Relaxed surfaces of Sr2Ir3O8 (C2/m)

Miller indices refer to the conventional cell with roughly a = 11.4 Å, b = 6.5 Å, c = 5.5 Å, beta = 111.0°. A slab's termination, or an adsorbate's site, needn't be the most stable one. Unless it was free, the lattice is the bulk crystal's, which may come from another functional.

A (110) slab with H added as an adsorbate (1 H, 12 Ir, 32 O and 8 Sr atoms, net moment 1 μB), relaxed in r2SCAN with the first 26 atoms held:
53
Lattice="7.0031 0 0 -1.8333 9.4616 0 0 0 25.3794" pbc="T T F"
O 6.158 3.944 6.446
O 1.739 8.675 6.446
O 2.046 3.819 7.014
O 4.63 8.55 7.014
Sr 3.638 1.776 7.12
Sr -0.78 6.507 7.12
Ir 0.322 2.965 7.401
Ir 2.907 7.696 7.401
O 5.892 1.673 8.086
O 1.473 6.403 8.087
O 1.442 1.29 8.174
O 4.027 6.02 8.174
Ir 6.89 0.043 8.692
Ir 2.472 4.774 8.692
O 3.433 3.128 9.323
O 0.944 3.499 9.252
O -0.985 7.859 9.323
O 3.529 8.23 9.252
Ir 1.968 1.949 10.088
Ir 4.553 6.68 10.088
Sr 5.646 2.999 10.252
Sr 1.228 7.729 10.252
O 0.274 0.999 10.426
O 2.859 5.729 10.426
O 3.157 0.617 10.883
O 5.742 5.348 10.883
O 2.22 2.54 11.987
O 4.795 7.28 11.996
O 0.663 6.892 12.449
O 5.092 2.17 12.462
Sr 6.704 0.17 12.615
Sr 2.261 4.873 12.644
Ir 3.398 1.212 12.789
Ir -1.026 5.931 12.783
O 1.919 0.039 13.53
O 4.5 4.774 13.53
O -0.002 4.326 13.559
O 2.581 9.116 13.621
Ir 5.451 3.136 14.191
Ir 1.046 7.862 14.173
O 3.898 1.85 14.712
O -0.528 6.632 14.702
O 6.446 1.519 14.794
O 2.019 6.234 14.804
Ir 5.04 0.209 15.467
Ir 0.509 5.05 15.554
Sr 1.673 1.25 15.749
Sr 4.255 6.193 15.717
O 5.799 4.152 15.859
O 1.502 8.782 15.861
O 1.67 3.737 16.023
O 4.43 8.734 16.414
H 0.587 5.775 16.953

A (110) slab with H added as an adsorbate (1 H, 12 Ir, 32 O and 8 Sr atoms, net moment 1 μB), relaxed in r2SCAN with the first 26 atoms held:
53
Lattice="7.0031 0 0 -1.8333 9.4616 0 0 0 25.3794" pbc="T T F"
O 6.158 3.944 6.446
O 1.739 8.675 6.446
O 2.046 3.819 7.014
O 4.63 8.55 7.014
Sr 3.638 1.776 7.12
Sr -0.78 6.507 7.12
Ir 0.322 2.965 7.401
Ir 2.907 7.696 7.401
O 5.892 1.673 8.086
O 1.473 6.403 8.087
O 1.442 1.29 8.174
O 4.027 6.02 8.174
Ir 6.89 0.043 8.692
Ir 2.472 4.774 8.692
O 3.433 3.128 9.323
O 0.944 3.499 9.252
O -0.985 7.859 9.323
O 3.529 8.23 9.252
Ir 1.968 1.949 10.088
Ir 4.553 6.68 10.088
Sr 5.646 2.999 10.252
Sr 1.228 7.729 10.252
O 0.274 0.999 10.426
O 2.859 5.729 10.426
O 3.157 0.617 10.883
O 5.742 5.348 10.883
O 2.256 2.564 11.985
O 4.766 7.251 12.01
O 5.139 2.132 12.456
O 0.636 6.924 12.457
Sr 6.726 0.129 12.63
Sr 2.31 4.924 12.606
Ir 3.418 1.217 12.784
Ir -1.025 5.932 12.801
O 4.531 4.716 13.549
O 1.918 0.088 13.562
O 0.04 4.393 13.628
O 2.562 9.109 13.66
Ir 5.536 3.103 14.178
Ir 1.018 7.873 14.21
O 3.938 1.927 14.69
O -0.532 6.582 14.73
O 6.523 1.458 14.839
O 2.04 6.25 14.751
Ir 4.974 0.293 15.433
Ir 0.66 4.953 15.466
Sr 1.803 1.518 15.702
Sr 4.155 5.77 15.822
H 5.192 8.343 15.841
O 5.983 4.02 15.878
O 1.405 8.807 15.887
O 4.301 8.281 16.215
O 1.957 4.062 16.39

A (110) slab with H added as an adsorbate (1 H, 12 Ir, 32 O and 8 Sr atoms, net moment 1 μB), relaxed in r2SCAN with the first 26 atoms held:
53
Lattice="7.0031 0 0 -1.8333 9.4616 0 0 0 25.3794" pbc="T T F"
O 6.158 3.944 6.446
O 1.739 8.675 6.446
O 2.046 3.819 7.014
O 4.63 8.55 7.014
Sr 3.638 1.776 7.12
Sr -0.78 6.507 7.12
Ir 0.322 2.965 7.401
Ir 2.907 7.696 7.401
O 5.892 1.673 8.086
O 1.473 6.403 8.087
O 1.442 1.29 8.174
O 4.027 6.02 8.174
Ir 6.89 0.043 8.692
Ir 2.472 4.774 8.692
O 3.433 3.128 9.323
O 0.944 3.499 9.252
O -0.985 7.859 9.323
O 3.529 8.23 9.252
Ir 1.968 1.949 10.088
Ir 4.553 6.68 10.088
Sr 5.646 2.999 10.252
Sr 1.228 7.729 10.252
O 0.274 0.999 10.426
O 2.859 5.729 10.426
O 3.157 0.617 10.883
O 5.742 5.348 10.883
O 2.225 2.561 11.985
O 4.781 7.256 11.999
O 5.087 2.158 12.448
O 0.658 6.922 12.471
Sr 6.68 0.126 12.628
Sr 2.287 4.916 12.604
Ir 3.39 1.218 12.79
Ir -1.022 5.942 12.797
O 1.902 0.07 13.542
O 4.511 4.751 13.535
O 0.024 4.389 13.62
O 2.584 9.114 13.675
Ir 5.486 3.117 14.162
Ir 1.014 7.888 14.213
O 3.834 2.012 14.676
O -0.551 6.577 14.729
O 6.434 1.436 14.775
O 2.031 6.286 14.794
Ir 0.648 4.96 15.459
Ir 4.901 0.351 15.582
Sr 1.69 1.507 15.73
Sr 4.159 5.677 15.791
O 5.986 4.002 15.857
O 1.318 8.862 15.888
H 3.898 8.505 15.967
O 1.961 4.093 16.374
O 5.097 1.022 17.219

A (110) slab with CH3 added as an adsorbate (1 C, 3 H, 12 Ir, 32 O and 8 Sr atoms, net moment 1 μB), relaxed in r2SCAN with the first 26 atoms held:
56
Lattice="7.0031 0 0 -1.8333 9.4616 0 0 0 25.3794" pbc="T T F"
O 6.158 3.944 6.446
O 1.739 8.675 6.446
O 2.046 3.819 7.014
O 4.63 8.55 7.014
Sr 3.638 1.776 7.12
Sr -0.78 6.507 7.12
Ir 0.322 2.965 7.401
Ir 2.907 7.696 7.401
O 5.892 1.673 8.086
O 1.473 6.403 8.087
O 1.442 1.29 8.174
O 4.027 6.02 8.174
Ir 6.89 0.043 8.692
Ir 2.472 4.774 8.692
O 3.433 3.128 9.323
O 0.944 3.499 9.252
O -0.985 7.859 9.323
O 3.529 8.23 9.252
Ir 1.968 1.949 10.088
Ir 4.553 6.68 10.088
Sr 5.646 2.999 10.252
Sr 1.228 7.729 10.252
O 0.274 0.999 10.426
O 2.859 5.729 10.426
O 3.157 0.617 10.883
O 5.742 5.348 10.883
O 2.224 2.544 11.985
O 4.797 7.282 11.995
O 5.093 2.171 12.46
O 0.67 6.893 12.455
Sr 6.704 0.17 12.614
Sr 2.265 4.878 12.655
Ir 3.399 1.214 12.789
Ir -1.022 5.934 12.783
O 1.92 0.041 13.527
O 4.503 4.78 13.531
O 0.002 4.329 13.559
O 2.581 9.119 13.624
Ir 5.452 3.138 14.187
Ir 1.044 7.866 14.178
O 3.9 1.855 14.709
O -0.531 6.634 14.701
O 6.447 1.521 14.788
O 2.017 6.245 14.832
Ir 5.041 0.217 15.468
Ir 0.506 5.042 15.553
Sr 1.674 1.264 15.743
Sr 4.265 6.207 15.722
O 5.8 4.149 15.859
O 1.498 8.799 15.865
O 1.677 3.736 16.009
O 4.431 8.745 16.419
H 0.502 7.062 17.245
C 0.482 5.98 17.382
H -0.41 5.671 17.938
H 1.35 5.683 17.975

A (110) slab with CH3 added as an adsorbate (1 C, 3 H, 12 Ir, 32 O and 8 Sr atoms, net moment 1 μB), relaxed in r2SCAN with the first 26 atoms held:
56
Lattice="7.0031 0 0 -1.8333 9.4616 0 0 0 25.3794" pbc="T T F"
O 6.158 3.944 6.446
O 1.739 8.675 6.446
O 2.046 3.819 7.014
O 4.63 8.55 7.014
Sr 3.638 1.776 7.12
Sr -0.78 6.507 7.12
Ir 0.322 2.965 7.401
Ir 2.907 7.696 7.401
O 5.892 1.673 8.086
O 1.473 6.403 8.087
O 1.442 1.29 8.174
O 4.027 6.02 8.174
Ir 6.89 0.043 8.692
Ir 2.472 4.774 8.692
O 3.433 3.128 9.323
O 0.944 3.499 9.252
O -0.985 7.859 9.323
O 3.529 8.23 9.252
Ir 1.968 1.949 10.088
Ir 4.553 6.68 10.088
Sr 5.646 2.999 10.252
Sr 1.228 7.729 10.252
O 0.274 0.999 10.426
O 2.859 5.729 10.426
O 3.157 0.617 10.883
O 5.742 5.348 10.883
O 2.247 2.56 11.983
O 4.792 7.271 12.001
O 5.125 2.146 12.457
O 0.676 6.927 12.466
Sr 2.307 4.919 12.619
Sr 6.709 0.15 12.653
Ir 3.41 1.221 12.787
Ir -1.004 5.946 12.79
O 4.535 4.749 13.524
O 1.914 0.079 13.558
O 0.035 4.399 13.631
O 2.558 9.133 13.711
Ir 5.51 3.124 14.177
Ir 1.026 7.881 14.225
O 3.91 1.947 14.678
O -0.512 6.597 14.713
O 2.056 6.258 14.797
O 6.467 1.484 14.864
Ir 4.91 0.34 15.512
Ir 0.649 4.952 15.482
Sr 1.742 1.46 15.715
Sr 4.292 5.972 15.721
O 5.939 4.064 15.869
O 1.347 8.821 15.915
O 1.862 4.025 16.446
O 4.163 8.497 16.605
H 2.574 7.459 17.49
C 3.502 7.986 17.753
H 4.187 7.307 18.286
H 3.228 8.767 18.467

A (110) slab (12 Ir, 32 O and 8 Sr atoms), relaxed in r2SCAN with the first 26 atoms held:
52
Lattice="7.0031 0 0 -1.8333 9.4616 0 0 0 25.3794" pbc="T T F"
O 6.158 3.944 6.446
O 1.739 8.675 6.446
O 2.046 3.819 7.014
O 4.63 8.55 7.014
Sr 3.638 1.776 7.12
Sr -0.78 6.507 7.12
Ir 0.322 2.965 7.401
Ir 2.907 7.696 7.401
O 5.892 1.673 8.086
O 1.473 6.403 8.087
O 1.442 1.29 8.174
O 4.027 6.02 8.174
Ir 6.89 0.043 8.692
Ir 2.472 4.774 8.692
O 3.433 3.128 9.323
O 0.944 3.499 9.252
O -0.985 7.859 9.323
O 3.529 8.23 9.252
Ir 1.968 1.949 10.088
Ir 4.553 6.68 10.088
Sr 5.646 2.999 10.252
Sr 1.228 7.729 10.252
O 0.274 0.999 10.426
O 2.859 5.729 10.426
O 3.157 0.617 10.883
O 5.742 5.348 10.883
O 2.218 2.541 11.998
O 4.802 7.272 11.998
O 5.099 2.159 12.453
O 0.679 6.89 12.453
Sr 6.731 0.16 12.628
Sr 2.311 4.89 12.626
Ir 3.406 1.209 12.791
Ir -1.013 5.94 12.792
O 1.942 0.03 13.555
O 0.01 4.39 13.626
O 4.525 4.759 13.554
O 2.596 9.119 13.626
Ir 5.486 3.114 14.187
Ir 1.069 7.846 14.187
O 3.933 1.868 14.705
O -0.487 6.599 14.706
O 6.485 1.486 14.795
O 2.066 6.215 14.793
Ir 5.052 0.192 15.478
Ir 0.632 4.924 15.477
Sr 1.738 1.384 15.757
Sr 4.32 6.112 15.756
O 5.911 4.07 15.866
O 1.495 8.801 15.864
O 1.798 3.94 16.43
O 4.385 8.677 16.436
